Relaxed point defects in Mo2C (Pbcn)

Each is one defect in a periodic cell, named by the atoms that it adds and removes. Nearby atoms may have rearranged, and its site needn't be the most stable one. Unless it was free, the lattice is the bulk crystal's, which may come from another functional.

P in place of one Mo atom (C16Mo31P), relaxed in r2SCAN:
48
Lattice="-4.7212 6.0534 5.2114 -4.7212 6.0534 -5.2114 -4.7212 -6.0534 -5.2114" pbc="T T T"
P -8.786 -0.012 -9.615
Mo -8.233 2.363 -7.397
Mo -8.215 -0.806 -7.307
C -7.09 0.778 -6.527
C -9.435 3.813 -6.512
Mo -10.606 5.358 -5.681
Mo -5.911 -3.73 -5.589
Mo -5.877 -0.743 -5.628
Mo -10.632 2.299 -5.644
Mo -5.906 2.29 -5.643
Mo -5.89 5.284 -5.648
Mo -8.28 0.765 -4.806
Mo -8.229 3.763 -4.798
C -11.866 5.482 -3.997
C -4.671 -3.707 -3.911
C -7.086 -0.729 -3.913
C -9.456 2.319 -3.917
C -4.719 2.286 -3.912
C -7.092 5.317 -3.908
Mo -10.659 3.829 -3.052
Mo -5.859 6.842 -3.053
Mo -5.926 -2.273 -3.002
Mo -5.852 0.731 -3.035
Mo -5.926 3.763 -3.027
Mo -10.516 6.737 -2.961
Mo -8.261 -0.672 -2.202
Mo -3.555 -0.701 -2.212
Mo -8.209 2.323 -2.225
Mo -3.509 2.289 -2.195
Mo -8.288 5.343 -2.189
Mo -8.228 8.347 -2.198
C -7.102 0.786 -1.318
C -2.319 0.773 -1.299
C -4.752 3.739 -1.294
C -9.433 3.774 -1.324
C -7.053 6.811 -1.313
C -9.417 9.829 -1.345
Mo -5.934 2.278 -0.444
Mo -5.845 5.341 -0.432
Mo -3.551 0.748 0.393
Mo -8.247 3.809 0.409
Mo -3.494 3.753 0.417
Mo -8.256 6.795 0.422
Mo -8.2 9.747 0.388
C -4.737 2.26 1.287
C -7.037 5.325 1.303
Mo -5.921 3.746 2.173
Mo -5.862 6.818 2.181
